Relaxed surfaces of Co2AsMn (Cmcm)

Miller indices refer to the conventional cell with roughly a = 3.7 Å, b = 15.1 Å, c = 3.7 Å. A slab's termination, or an adsorbate's site, needn't be the most stable one. Unless it was free, the lattice is the bulk crystal's, which may come from another functional.

A (010) slab (4 As, 8 Co and 4 Mn atoms), relaxed in r2SCAN:
16
Lattice="3.7594 0 0 0 3.7725 0 0 0 27.0531" pbc="T T F"
Mn 2.82 1.886 7.325
As 0.94 0 7.386
Co 2.82 0 9.016
Co 0.94 1.886 9.065
Co 0.94 0 10.6
Co 2.82 1.886 10.571
As 2.82 0 12.084
Mn 0.94 1.886 12.45
Mn 2.82 0 14.602
As 0.94 1.886 14.968
Co 0.94 0 16.481
Co 2.82 1.886 16.452
Co 2.82 0 17.988
Co 0.94 1.886 18.036
Mn 0.94 0 19.726
As 2.82 1.886 19.664
